Relaxed structures from a DFT study of an O vacancy near the interface of HfSiO4 on Si(001)

They can include metastable forms and reference structures, such as a clean host or a free molecule. Learned potentials proposed many of the starting structures, and made any amorphous part.

A periodic cell (H4Hf19O87Si123), relaxed in r2SCAN:
233
Lattice="10.8885 0 0 0 10.8885 0 -1.2979 0.0441 32.6726" pbc="T T T"
O 3.602 6.822 0.047
O 9.255 1.437 0.113
O 1.212 3.935 0.052
Si 0.262 5.224 0.437
Si 4.838 5.776 0.389
Si 5.643 10.273 0.449
Si 8.113 2.51 0.612
Si 7.441 8.665 0.607
Si 10.362 0.363 0.682
Si 2.287 2.875 0.722
Si 2.558 7.931 0.695
Si 9.338 4.188 1.716
Si 6.501 1.252 1.765
Si 6.46 6.877 1.763
Si 3.848 9.536 1.834
Si 3.861 4.149 1.864
Si 9.201 9.579 1.867
Si 1.049 1.424 2.042
Si 1.115 6.734 2.037
Si 5.202 2.697 3.137
Si 7.896 5.498 3.069
Si 10.57 8.18 3.205
Si 2.476 10.89 3.218
Si 7.872 0.033 3.273
Si 10.588 2.858 3.281
Si 5.134 8.153 3.257
Si 2.52 5.429 3.355
Si 6.573 4.097 4.486
Si 9.201 6.825 4.549
Si 3.817 1.393 4.563
Si 9.237 1.433 4.596
Si 1.09 9.53 4.559
Si 6.509 9.536 4.605
Si 1.094 4.113 4.67
Si 3.832 6.829 4.676
Si 5.156 0.03 5.947
Si 10.625 0.038 5.911
Si 7.886 2.777 5.945
Si 5.226 5.436 5.932
Si 10.587 5.498 5.948
Si 2.454 2.717 5.971
Si 2.434 8.2 5.973
Si 7.873 8.174 5.953
Si 1.086 1.363 7.33
Si 6.526 1.399 7.293
Si 3.831 4.101 7.292
Si 9.25 4.123 7.325
Si 1.062 6.844 7.314
Si 6.54 6.806 7.339
Si 3.799 9.565 7.332
Si 9.259 9.558 7.273
Si 7.891 0.022 8.634
Si 2.451 5.472 8.633
Si 2.442 0.022 8.71
Si -0.277 2.746 8.678
Si 5.179 2.753 8.664
Si 7.901 5.464 8.714
Si -0.284 8.21 8.663
Si 5.162 8.184 8.684
Si 3.832 1.405 10.031
Si 9.223 1.377 10.021
Si 1.113 4.118 10.017
Si 3.779 6.822 10.038
Si 9.262 6.857 10.044
Si 6.55 9.554 10.029
Si 6.519 4.098 10.062
Si 1.072 9.534 10.056
Si 5.192 0.041 11.383
Si 7.857 2.705 11.417
Si 2.499 2.785 11.385
Si -0.245 5.492 11.369
Si 5.148 5.477 11.404
Si 2.429 8.171 11.429
Si 7.894 8.196 11.42
Si -0.31 10.901 11.376
Si 1.108 1.386 12.635
Si 9.254 4.119 12.663
Si 3.838 9.563 12.72
Si 6.495 1.359 12.848
Si 3.837 4.128 12.828
Si 1.076 6.809 12.824
Si 6.501 6.836 12.766
Si 9.238 9.565 12.802
Si -0.227 2.761 13.938
Si 2.448 0.047 14.008
Si 7.861 5.405 14.045
Si 5.176 8.251 14.146
Si 5.16 2.751 14.243
Si 2.475 5.481 14.207
Si -0.314 8.18 14.165
Si 7.855 10.87 14.216
Si 9.319 1.455 15.309
Si 1.061 4.044 15.426
Si 9.095 6.829 15.434
Si 1.158 9.569 15.406
Si 3.674 1.387 15.512
Si 6.611 4.08 15.582
Si 3.861 6.88 15.556
Si 6.528 9.5 15.695
Si -0.124 0.197 16.614
Si -0.491 5.313 16.592
Si 5.628 5.88 16.72
Si 8.364 2.977 16.814
Si 2.741 8.536 16.834
Si 4.903 10.797 16.834
Si 2.017 2.449 16.897
Si 7.33 7.545 16.897
O 9.368 4.215 17.257
O 0.906 1.275 17.378
O 3.853 9.649 17.531
H 9.99 10.337 17.634
O 0.321 6.192 17.688
O 5.361 0.824 18.122
O 8.21 2.075 18.136
H 5.253 5.523 18.11
O 2.071 8.222 18.295
O 2.374 2.987 18.381
O 7.642 7.526 18.51
Hf 0.585 7.179 19.326
O 3.152 0.65 19.633
Si 4.785 1.008 19.619
O 9.908 8.568 19.788
O -0.326 0.462 19.853
Hf 3.193 9.425 19.917
Hf 8.839 1.744 19.991
Hf 1.521 2.105 19.998
O 9.824 5.89 20.039
O 4.16 7.743 20.081
O 5.091 2.46 20.234
O -0.111 3.267 20.182
O 7.514 0.397 20.32
O 4.337 5.064 20.274
O 1.95 6.267 20.339
Hf 8.246 7.284 20.378
O 1.264 9.229 20.354
O 8.338 3.658 20.52
Si -0.238 9.853 20.522
O 5.202 10.545 20.486
Si 9.736 4.403 20.773
Si 3.521 6.392 20.75
Si 4.245 3.631 21.02
O 2.703 3.183 21.101
O 7.59 8.983 21.274
Si 6.624 10.363 21.449
O 7.048 6.223 21.684
O 1.377 0.947 21.898
O 9.331 1.663 22.146
O 3.163 9.763 22.075
O -0.634 9.908 22.084
O -0.868 4.761 22.342
O 3.62 6.62 22.328
O 9.292 7.367 22.371
O 4.913 3.885 22.509
O 5.737 9.24 22.619
Si 2.662 0.305 22.725
O 6.914 0.557 22.67
O 3.837 1.362 22.881
Si 8.014 1.652 23.157
Hf 7.338 7.99 23.197
Hf -0.188 0.389 23.339
Si 9.681 6.061 23.265
O 7.315 3.084 23.414
Hf 6.556 5.032 23.357
Hf 4.143 8.215 23.375
O 5.737 6.954 23.931
O 1.857 0.052 24.13
O 8.26 5.883 24.074
O 2.11 8.035 24.081
Hf 4.589 2.653 24.193
O 0.035 6.278 24.259
O 8.891 0.966 24.384
O 7.845 9.105 24.674
Si 1.376 6.857 24.941
O 5.61 1.208 24.999
O -0.226 10.009 24.967
O 5.615 4.331 25.187
O 2.446 5.659 25.211
O 4.005 9.328 25.176
O 2.993 3.093 25.283
Hf 1.795 9.494 25.77
Hf 8.859 10.274 25.817
Si 2.509 4.357 26.175
O 1.09 7.711 26.291
Si 5.755 0.877 26.567
Si 4.664 9.643 26.656
O 7.316 0.505 26.944
O 1.04 4.257 26.887
O 9.73 1.159 26.98
O 5.689 8.46 27.133
Hf 5.679 4.277 27.225
O 5.533 2.328 27.281
O 1.034 10.535 27.291
O 3.558 4.528 27.432
O 8.957 9.135 27.435
O 3.287 9.515 27.514
O 7.59 4.628 27.735
Si 0.114 0.769 27.855
O 1.112 1.993 28.34
O 5.117 6.19 28.495
Si 5.73 7.704 28.593
Hf 8.299 1.052 28.669
Hf 0.58 4.086 28.739
O 9.567 3.201 28.884
Si 8.416 8.858 28.923
O 3.605 0.895 29.024
Si 8.634 4.58 28.973
O -0.947 5.612 29.021
O 7.312 7.66 29.02
O -0.682 0.356 29.24
Si 2.329 1.701 29.497
O 5.255 3.85 29.507
O 7.772 10.231 29.49
Hf 3.658 5.086 29.635
O 1.605 5.72 29.589
O 4.794 8.514 29.621
Hf 3.312 9.826 29.693
O 7.123 2.08 29.785
O 2.387 3.311 29.836
O -1.129 8.503 29.838
O 1.596 8.761 29.885
O 7.722 4.554 30.327
Si 6.531 3.423 30.425
Hf 0.164 7.011 30.364
O 1.618 0.602 30.486
Hf 0.169 10.086 30.709
O 3.969 5.401 31.532
O 3.867 10.325 31.57
O -0.939 6.087 31.698
H 6.566 8.317 31.907
O 6.097 3.21 31.958
O 0.407 8.42 32.03
O -0.998 10.801 32.062
H 1.666 2.198 32.293

A periodic cell (H4Hf19O87Si123, charge +1, net moment 1 μB), relaxed in r2SCAN:
233
Lattice="10.8885 0 0 0 10.8885 0 -1.2979 0.0441 32.6726" pbc="T T T"
O 1.198 3.962 0.04
O 3.587 6.854 0.006
O 9.226 1.488 0.155
Si 4.802 5.788 0.399
Si 0.267 5.261 0.451
Si 5.619 10.32 0.467
Si 8.097 2.576 0.643
Si 7.412 8.701 0.605
Si 10.327 0.408 0.713
Si 2.266 2.897 0.719
Si 2.558 7.972 0.689
Si 9.34 4.233 1.741
Si 6.483 1.298 1.773
Si 6.44 6.899 1.754
Si 3.841 9.562 1.847
Si 3.831 4.171 1.877
Si 9.177 9.605 1.873
Si 1.119 6.773 2.042
Si 1.038 1.452 2.052
Si 7.883 5.532 3.078
Si 2.463 0.026 3.228
Si 5.181 2.727 3.151
Si 10.558 8.207 3.209
Si 7.853 0.061 3.278
Si 10.584 2.887 3.297
Si 5.127 8.174 3.263
Si 2.506 5.458 3.368
Si 6.566 4.12 4.493
Si 3.807 1.412 4.576
Si 9.23 1.453 4.601
Si 9.194 6.85 4.559
Si 1.082 9.549 4.567
Si 6.502 9.557 4.612
Si 1.088 4.136 4.687
Si 3.829 6.849 4.686
Si 10.618 0.057 5.919
Si 5.222 5.454 5.942
Si 5.148 0.045 5.956
Si 2.448 2.736 5.984
Si 7.88 2.795 5.952
Si 10.577 5.517 5.959
Si 2.429 8.215 5.981
Si 7.869 8.196 5.962
Si 1.083 1.376 7.34
Si 6.526 1.409 7.3
Si 3.832 4.112 7.302
Si 9.247 4.134 7.334
Si 6.54 6.82 7.347
Si 1.062 6.853 7.323
Si 3.797 9.575 7.342
Si 9.259 9.572 7.283
Si 7.89 0.031 8.644
Si 2.449 5.476 8.645
Si 2.441 0.03 8.719
Si -0.279 2.755 8.689
Si 5.181 2.761 8.671
Si 7.901 5.474 8.722
Si -0.282 8.219 8.67
Si 5.162 8.192 8.694
Si 3.839 1.407 10.038
Si 9.227 1.378 10.031
Si 1.118 4.116 10.034
Si 3.782 6.823 10.044
Si 9.27 6.86 10.05
Si 6.555 9.557 10.042
Si 6.524 4.101 10.069
Si 1.076 9.536 10.064
Si 5.196 0.042 11.394
Si 7.862 2.705 11.423
Si 2.505 2.773 11.4
Si -0.239 5.495 11.38
Si 5.15 5.473 11.409
Si 2.433 8.171 11.435
Si 7.909 8.197 11.429
Si -0.305 10.9 11.384
Si 1.121 1.362 12.656
Si 9.267 4.11 12.668
Si 3.842 9.558 12.729
Si 3.848 4.116 12.835
Si 1.087 6.809 12.835
Si 6.514 6.829 12.76
Si 9.258 9.561 12.817
Si 6.506 1.356 12.857
Si -0.208 2.753 13.942
Si 7.862 5.389 14.039
Si 2.447 10.9 14.046
Si 5.197 8.249 14.135
Si 2.485 5.468 14.208
Si -0.292 8.178 14.19
Si 7.875 10.87 14.223
Si 5.166 2.736 14.256
Si 9.35 1.447 15.317
Si 1.081 4.027 15.436
Si 9.102 6.812 15.416
Si 3.678 1.363 15.527
Si 3.898 6.859 15.53
Si 1.182 9.531 15.491
Si 6.624 4.062 15.587
Si 6.545 9.495 15.69
Si -0.484 5.301 16.572
Si -0.106 0.196 16.65
Si 5.645 5.865 16.719
Si 8.385 2.97 16.811
Si 4.922 10.781 16.843
Si 2.04 2.439 16.919
Si 7.342 7.532 16.866
Si 2.819 8.465 16.876
O 9.386 4.209 17.27
O 0.916 1.278 17.438
O 0.345 6.22 17.635
O 3.907 9.61 17.585
H 9.974 10.356 17.657
O 5.365 0.831 18.123
O 8.214 2.06 18.13
H 5.255 5.546 18.119
O 2.422 2.962 18.407
O 2.317 8.021 18.387
O 7.657 7.51 18.482
Hf 0.627 7.14 19.295
Si 4.788 0.969 19.619
O 3.158 0.595 19.661
O 9.961 8.516 19.747
O -0.319 0.426 19.858
Hf 3.253 9.365 19.928
Hf 8.839 1.711 19.97
Hf 1.526 2.037 19.973
O 9.86 5.831 19.979
O -0.107 3.199 20.145
O 7.501 0.377 20.331
O 5.094 2.406 20.274
Hf 8.305 7.225 20.314
O 1.303 9.228 20.258
O 4.271 5.029 20.403
O 1.835 6.142 20.417
O 5.21 10.466 20.435
O 8.363 3.613 20.529
Si -0.209 9.809 20.49
Si 9.772 4.357 20.741
O 4.029 7.695 20.678
Si 3.334 6.219 21.003
O 2.696 3.087 21.139
Si 4.232 3.551 21.076
O 7.671 8.936 21.21
Si 6.635 10.276 21.416
O 7.135 6.109 21.609
O 1.362 0.932 21.937
O 9.316 1.564 22.138
O -0.567 9.826 22.064
O 3.133 9.773 22.096
O -0.795 4.714 22.3
O 9.333 7.309 22.323
O 5.777 9.117 22.469
O 4.91 3.797 22.565
O 3.303 6.309 22.602
O 6.86 0.465 22.685
Si 2.636 0.289 22.775
O 3.83 1.314 23.005
Si 7.988 1.551 23.138
Hf 7.34 7.871 23.087
Hf 4.111 8.087 23.128
Si 9.751 6.014 23.22
Hf -0.233 0.354 23.3
Hf 6.623 4.92 23.277
O 7.381 3.017 23.373
O 5.723 6.788 23.72
O 8.323 5.799 24.021
O 0.171 6.264 24.144
O 1.812 0.042 24.178
O 2.226 8.152 24.242
Hf 4.336 2.72 24.301
O 8.838 0.837 24.361
O 7.845 8.891 24.636
O 4.596 9.164 24.848
Si 1.392 6.928 24.963
O -0.323 9.993 24.961
O 2.7 3.297 25.161
O 5.615 4.225 25.245
O 2.534 5.879 25.446
O 4.859 1.39 25.699
Hf 1.501 9.572 25.793
Hf 8.727 10.106 25.803
Si 6.415 1.475 26.081
Si 2.486 4.479 26.243
O 0.852 7.767 26.244
Si 4.582 9.022 26.381
O 7.035 0.132 26.788
O 9.507 1.087 26.97
O 1.034 4.416 26.97
O 5.707 8.214 27.136
O 3.276 9.455 27.141
O 6.657 2.516 27.348
Hf 5.797 4.375 27.279
O 3.636 4.408 27.419
O 8.888 9.005 27.437
O 0.869 10.543 27.423
O 7.576 5.109 27.718
Si -0.107 0.801 27.896
O 0.93 2.037 28.295
Hf 8.014 1.071 28.579
O 5.042 6.167 28.622
O 9.464 3.398 28.715
Si 5.697 7.652 28.709
Hf 0.497 4.157 28.775
O 3.465 0.871 28.857
Si 8.6 4.793 28.932
Si 8.352 8.848 28.943
O -0.942 5.765 29.063
O 7.256 7.647 29.153
O -0.91 0.475 29.29
Si 2.202 1.692 29.37
O 7.603 10.216 29.374
O 5.305 3.77 29.451
O 4.716 8.603 29.536
O 1.617 5.734 29.639
Hf 3.622 4.979 29.679
O 2.33 3.276 29.771
Hf 3.249 9.907 29.753
O 9.697 8.57 29.877
O 1.558 8.815 29.858
O 7.21 2.054 30.013
O 7.692 4.63 30.278
O 1.543 0.615 30.405
Hf 0.186 7.075 30.389
Si 6.568 3.447 30.464
Hf 0.052 10.141 30.692
O 3.933 5.342 31.549
O 3.815 10.39 31.57
O -0.912 6.142 31.718
H 6.532 8.369 31.897
O 6.099 3.331 31.997
O 0.412 8.506 32.028
O -1.044 10.846 32.08
H 1.645 2.225 32.282

A periodic cell (H4Hf19O87Si123, charge +1, net moment 1 μB), relaxed in r2SCAN:
233
Lattice="10.8885 0 0 0 10.8885 0 -1.2979 0.0441 32.6726" pbc="T T T"
O 1.203 3.929 0.05
O 9.247 1.433 0.115
O 3.599 6.819 0.054
Si 0.254 5.221 0.428
Si 4.833 5.771 0.384
Si 5.636 10.268 0.444
Si 8.104 2.506 0.607
Si 7.434 8.66 0.599
Si 10.354 0.36 0.678
Si 2.278 2.869 0.714
Si 2.55 7.927 0.69
Si 9.331 4.183 1.71
Si 6.493 1.246 1.759
Si 6.454 6.873 1.756
Si 3.841 9.531 1.83
Si 3.853 4.143 1.857
Si 9.192 9.574 1.86
Si 1.041 1.42 2.038
Si 1.107 6.728 2.032
Si 5.193 2.691 3.13
Si 7.889 5.493 3.062
Si 10.562 8.174 3.198
Si 2.468 10.884 3.212
Si 7.863 0.026 3.267
Si 10.579 2.854 3.277
Si 2.512 5.422 3.348
Si 5.126 8.148 3.251
Si 6.565 4.091 4.475
Si 9.193 6.819 4.541
Si 1.081 9.524 4.549
Si 3.808 1.387 4.554
Si 9.228 1.427 4.586
Si 6.5 9.53 4.596
Si 1.086 4.108 4.663
Si 3.824 6.823 4.666
Si 5.147 0.023 5.942
Si 10.615 0.031 5.905
Si 7.875 2.771 5.939
Si 5.218 5.429 5.926
Si 10.577 5.493 5.944
Si 7.864 8.168 5.948
Si 2.446 2.711 5.966
Si 2.425 8.193 5.965
Si 1.076 1.356 7.319
Si 6.516 1.392 7.283
Si 3.823 4.094 7.282
Si 9.24 4.115 7.314
Si 1.054 6.838 7.304
Si 6.53 6.799 7.327
Si 3.788 9.558 7.32
Si 9.249 9.551 7.264
Si 7.881 0.015 8.632
Si 2.443 5.466 8.63
Si 2.432 0.014 8.706
Si -0.286 2.738 8.674
Si 5.169 2.746 8.662
Si 7.89 5.457 8.711
Si -0.294 8.204 8.66
Si 5.152 8.177 8.679
Si 3.821 1.396 10.022
Si 9.214 1.369 10.013
Si 1.104 4.111 10.006
Si 3.771 6.817 10.029
Si 9.251 6.85 10.034
Si 1.064 9.526 10.047
Si 6.538 9.547 10.019
Si 6.509 4.091 10.054
Si 5.18 0.033 11.384
Si 7.849 2.698 11.417
Si 2.488 2.779 11.387
Si -0.253 5.484 11.368
Si 5.139 5.47 11.406
Si 2.421 8.166 11.431
Si 7.882 8.189 11.419
Si -0.32 10.893 11.377
Si 1.099 1.377 12.63
Si 9.244 4.115 12.655
Si 3.83 9.555 12.718
Si 6.484 1.353 12.839
Si 3.828 4.121 12.822
Si 1.069 6.801 12.816
Si 6.488 6.834 12.761
Si 9.226 9.555 12.794
Si -0.239 2.756 13.948
Si 2.438 0.043 14.019
Si 7.854 5.399 14.052
Si 5.152 2.747 14.245
Si 2.469 5.477 14.212
Si -0.322 8.17 14.164
Si 5.164 8.243 14.156
Si 7.841 10.86 14.213
Si 9.303 1.441 15.301
Si 1.059 4.037 15.42
Si 9.086 6.826 15.43
Si 1.145 9.556 15.399
Si 3.668 1.388 15.508
Si 6.602 4.075 15.58
Si 3.849 6.873 15.563
Si 6.523 9.493 15.691
Si -0.144 0.178 16.608
Si -0.493 5.311 16.603
Si 5.616 5.868 16.729
Si 8.358 2.964 16.824
Si 2.727 8.535 16.847
Si 4.895 10.795 16.841
Si 2.001 2.438 16.909
Si 7.322 7.535 16.91
O 9.366 4.204 17.243
O 0.892 1.259 17.34
O 3.844 9.648 17.507
H 9.975 10.324 17.634
O 0.314 6.195 17.686
O 5.353 0.816 18.127
O 8.208 2.061 18.138
H 5.24 5.502 18.116
O 2.049 8.231 18.297
O 2.349 2.971 18.388
O 7.636 7.522 18.514
Hf 0.577 7.18 19.34
O 3.144 0.647 19.634
Si 4.777 1.006 19.627
O 9.899 8.568 19.792
O -0.329 0.456 19.858
Hf 8.834 1.734 20.008
Hf 1.518 2.109 20.04
O 9.818 5.887 20.04
Hf 3.186 9.431 19.974
O 4.153 7.744 20.062
O 5.082 2.461 20.232
O -0.113 3.267 20.193
O 7.501 0.394 20.326
O 4.338 5.064 20.271
O 1.95 6.265 20.334
Hf 8.237 7.28 20.395
O 1.252 9.214 20.374
O 8.333 3.653 20.513
Si -0.249 9.848 20.534
O 5.19 10.544 20.498
Si 3.523 6.395 20.745
Si 9.728 4.401 20.779
Si 4.25 3.636 21.027
O 2.705 3.195 21.116
O 7.582 8.982 21.282
Si 6.615 10.36 21.463
O 7.043 6.22 21.687
O 1.375 0.945 21.908
O 9.323 1.66 22.147
O 3.155 9.764 22.092
O -0.646 9.909 22.094
O -0.882 4.76 22.347
O 3.622 6.632 22.319
O 9.289 7.365 22.368
O 4.917 3.886 22.514
O 5.728 9.237 22.627
Si 2.659 0.309 22.746
O 6.907 0.558 22.679
O 3.834 1.364 22.882
Si 8.01 1.65 23.165
Hf 7.336 7.988 23.209
Si 9.678 6.062 23.27
Hf -0.195 0.384 23.358
O 7.321 3.087 23.42
Hf 6.556 5.025 23.373
Hf 4.146 8.205 23.399
O 5.733 6.951 23.944
O 1.85 0.057 24.145
O 8.256 5.896 24.08
O 2.111 8.033 24.09
Hf 4.581 2.655 24.203
O 0.032 6.28 24.26
O 8.89 0.965 24.389
O 7.836 9.112 24.676
Si 1.373 6.854 24.947
O 5.6 1.209 25.004
O -0.233 10.003 24.975
O 5.611 4.33 25.188
O 2.442 5.656 25.212
O 4 9.334 25.184
O 2.985 3.089 25.288
Hf 1.79 9.489 25.784
Hf 8.852 10.273 25.829
Si 2.5 4.355 26.179
O 1.087 7.705 26.299
Si 5.749 0.879 26.573
Si 4.659 9.647 26.665
O 7.31 0.506 26.948
O 1.031 4.257 26.887
O 9.723 1.156 26.983
O 5.683 8.463 27.141
Hf 5.673 4.28 27.231
O 5.53 2.331 27.285
O 1.021 10.525 27.305
O 3.549 4.527 27.436
O 8.945 9.129 27.44
O 3.279 9.514 27.519
O 7.583 4.631 27.738
Si 0.106 0.768 27.86
O 1.107 1.991 28.338
O 5.107 6.191 28.496
Si 5.721 7.704 28.599
Hf 8.29 1.056 28.673
Hf 0.573 4.083 28.739
O 9.559 3.202 28.887
Si 8.404 8.858 28.928
O 3.601 0.892 29.024
Si 8.627 4.581 28.976
O -0.953 5.614 29.023
O 7.301 7.66 29.03
O -0.692 0.363 29.247
Si 2.324 1.699 29.495
O 5.248 3.853 29.507
O 7.764 10.234 29.494
Hf 3.649 5.085 29.631
O 1.598 5.719 29.589
O 4.782 8.513 29.627
Hf 3.3 9.824 29.691
O 7.115 2.081 29.792
O 2.379 3.309 29.837
O -1.139 8.505 29.84
O 1.585 8.756 29.885
O 7.716 4.556 30.331
Si 6.523 3.426 30.426
Hf 0.155 7.01 30.353
O 1.613 0.597 30.482
Hf 0.161 10.084 30.704
O 3.964 5.397 31.532
O 3.856 10.327 31.572
O -0.946 6.087 31.696
H 6.564 8.311 31.901
O 6.088 3.214 31.961
O 0.4 8.418 32.03
O -1 10.796 32.067
H 1.657 2.189 32.287

A periodic cell (H4Hf19O87Si123, charge +2), relaxed in r2SCAN:
233
Lattice="10.8885 0 0 0 10.8885 0 -1.2979 0.0441 32.6726" pbc="T T T"
O 9.261 1.472 0.133
O 1.218 3.944 0.051
Si 4.822 5.771 0.411
Si 0.292 5.244 0.468
Si 5.672 10.316 0.521
Si 8.138 2.561 0.642
Si 7.443 8.683 0.629
Si 10.367 0.397 0.703
Si 2.288 2.879 0.726
Si 2.595 7.946 0.723
Si 6.524 1.299 1.793
Si 9.363 4.219 1.752
Si 6.455 6.885 1.768
Si 3.853 4.152 1.883
Si 3.87 9.55 1.864
Si 9.216 9.596 1.873
Si 1.06 1.438 2.062
Si 1.139 6.756 2.06
Si 7.898 5.516 3.087
Si 2.48 0.01 3.239
Si 5.203 2.717 3.164
Si 10.579 8.196 3.22
Si 7.889 0.05 3.287
Si 10.604 2.873 3.307
Si 5.149 8.16 3.283
Si 2.528 5.44 3.38
Si 6.579 4.113 4.507
Si 3.821 1.402 4.581
Si 9.249 1.447 4.616
Si 9.205 6.841 4.563
Si 1.095 9.54 4.581
Si 6.523 9.551 4.619
Si 1.102 4.126 4.697
Si 3.841 6.839 4.698
Si 10.63 0.048 5.932
Si 5.16 0.037 5.961
Si 2.459 2.725 5.991
Si 7.889 2.786 5.962
Si 5.232 5.446 5.955
Si 10.586 5.509 5.963
Si 2.438 8.205 5.992
Si 7.88 8.187 5.97
Si 1.089 1.373 7.35
Si 6.527 1.406 7.307
Si 3.834 4.107 7.31
Si 9.251 4.131 7.341
Si 1.062 6.848 7.329
Si 3.803 9.572 7.347
Si 9.262 9.567 7.291
Si 6.545 6.818 7.355
Si 7.888 0.026 8.649
Si 2.446 5.471 8.649
Si 2.444 0.025 8.726
Si -0.279 2.752 8.695
Si 5.178 2.756 8.678
Si 7.901 5.471 8.729
Si -0.284 8.214 8.676
Si 5.162 8.189 8.7
Si 3.832 1.408 10.047
Si 9.219 1.38 10.032
Si 1.111 4.118 10.04
Si 3.774 6.824 10.046
Si 6.548 9.559 10.047
Si 6.516 4.101 10.072
Si 9.262 6.861 10.058
Si 1.069 9.537 10.066
Si 5.187 0.043 11.401
Si 7.85 2.705 11.425
Si 2.491 2.774 11.406
Si -0.25 5.494 11.387
Si 5.137 5.473 11.408
Si 2.421 8.171 11.436
Si 7.897 8.2 11.435
Si -0.318 10.901 11.384
Si 1.095 1.369 12.658
Si 9.247 4.112 12.671
Si 3.822 9.563 12.728
Si 3.831 4.121 12.836
Si 1.071 6.816 12.838
Si 6.493 6.834 12.759
Si 9.241 9.571 12.82
Si 6.493 1.362 12.862
Si 2.422 0.02 14.04
Si -0.241 2.75 13.952
Si 7.84 5.395 14.035
Si 5.169 8.251 14.132
Si 2.465 5.473 14.207
Si -0.311 8.189 14.19
Si 7.859 10.88 14.232
Si 5.145 2.742 14.256
Si 9.322 1.454 15.352
Si 1.048 4.039 15.428
Si 9.074 6.826 15.408
Si 3.645 1.376 15.521
Si 3.87 6.864 15.534
Si 1.154 9.552 15.49
Si 6.598 4.074 15.583
Si 6.511 9.506 15.679
Si -0.519 5.313 16.561
Si -0.121 0.209 16.68
Si 5.623 5.876 16.716
Si 8.346 2.995 16.824
Si 7.308 7.551 16.844
Si 4.884 10.789 16.828
Si 2.007 2.463 16.91
Si 2.783 8.478 16.863
O 9.358 4.228 17.278
O 0.898 1.296 17.49
O 0.304 6.234 17.632
O 3.865 9.625 17.594
H 9.975 10.356 17.692
O 5.326 0.848 18.105
H 5.251 5.56 18.122
O 8.152 2.133 18.18
O 2.372 3.018 18.397
O 2.258 8.054 18.383
O 7.612 7.551 18.47
Hf 0.563 7.186 19.265
O 3.096 0.636 19.641
Si 4.73 0.998 19.588
O 9.906 8.556 19.762
O -0.428 0.485 19.893
Hf 1.449 2.066 19.914
Hf 3.182 9.409 19.882
Hf 8.746 1.778 20.011
O 9.785 5.865 19.96
O -0.213 3.21 20.117
O 5.031 2.442 20.229
O 1.236 9.316 20.237
O 4.164 5.069 20.3
Hf 8.257 7.27 20.284
O 7.411 0.434 20.352
O 1.729 6.184 20.424
O 5.138 10.484 20.404
Si -0.281 9.862 20.496
O 8.282 3.673 20.645
Si 9.721 4.401 20.735
O 3.925 7.732 20.671
Si 4.148 3.598 20.987
Si 3.246 6.24 20.957
O 2.624 3.109 21.092
O 7.653 8.983 21.201
Si 6.56 10.272 21.375
O 7.086 6.178 21.596
O 1.272 0.984 21.961
O 3.068 9.815 22.086
O -0.636 9.887 22.079
O 9.154 1.623 22.26
O -0.761 4.752 22.268
O 9.282 7.335 22.359
O 5.711 9.071 22.383
O 4.868 3.882 22.454
O 3.274 6.287 22.559
O 6.756 0.371 22.706
Si 2.566 0.332 22.763
O 3.777 1.352 22.97
Hf 4.032 8.088 23.043
Hf 7.295 7.922 23.07
Si 7.805 1.49 23.216
Hf 6.573 4.996 23.235
Si 9.733 6.019 23.207
Hf -0.314 0.41 23.312
O 6.95 2.82 23.587
O 5.704 6.78 23.692
O 8.312 5.693 23.982
Hf 4.576 2.71 24.142
O 1.766 0.061 24.176
O 0.136 6.25 24.152
O 2.189 8.132 24.199
O 8.636 0.83 24.477
O 7.794 8.874 24.682
O 4.628 9.063 24.781
Si 1.382 6.893 24.941
O -0.366 10.013 24.946
O 2.989 3.263 25.158
O 5.64 4.368 25.244
O 5.124 1.2 25.424
O 2.542 5.847 25.384
Hf 1.497 9.54 25.748
Hf 8.732 10.076 25.826
Si 2.603 4.445 26.189
O 0.846 7.74 26.218
Si 4.571 8.865 26.306
Si 6.205 1.327 26.508
O 1.143 4.318 26.909
O 7.075 0.121 27.009
O 9.561 1.043 27.013
O 3.277 9.348 27.041
O 5.755 8.175 27.092
Hf 5.836 4.534 27.237
O 6.568 2.596 27.336
O 3.707 4.47 27.412
O 0.935 10.494 27.4
O 8.94 9.021 27.478
O 7.676 5.082 27.72
Si -0.009 0.764 27.885
O 1.031 1.997 28.258
O 5.115 6.197 28.622
Hf 8.215 1.03 28.74
O 9.541 3.339 28.732
Hf 0.589 4.129 28.725
Si 5.779 7.677 28.694
O 3.571 0.848 28.802
Si 8.687 4.751 28.942
Si 8.464 8.822 28.998
O -0.85 5.712 29.061
O 7.334 7.65 29.143
O -0.753 0.453 29.32
Si 2.306 1.669 29.333
O 5.366 3.805 29.45
O 4.829 8.666 29.497
O 7.774 10.193 29.521
O 1.683 5.699 29.615
O 2.419 3.253 29.729
Hf 3.686 4.976 29.688
Hf 3.34 9.917 29.815
O -1.061 8.53 29.884
O 1.682 8.789 29.922
O 7.223 2.051 29.996
O 7.772 4.604 30.283
O 1.671 0.588 30.38
Hf 0.277 7.026 30.439
Si 6.612 3.46 30.466
Hf 0.173 10.106 30.746
O 3.968 5.337 31.555
O 3.902 10.401 31.606
O -0.869 6.12 31.724
H 6.535 8.361 31.909
O 6.142 3.324 31.993
O 0.447 8.486 32.059
O -0.98 10.853 32.067
H 1.656 2.209 32.277
O 2.291 6.864 32.662
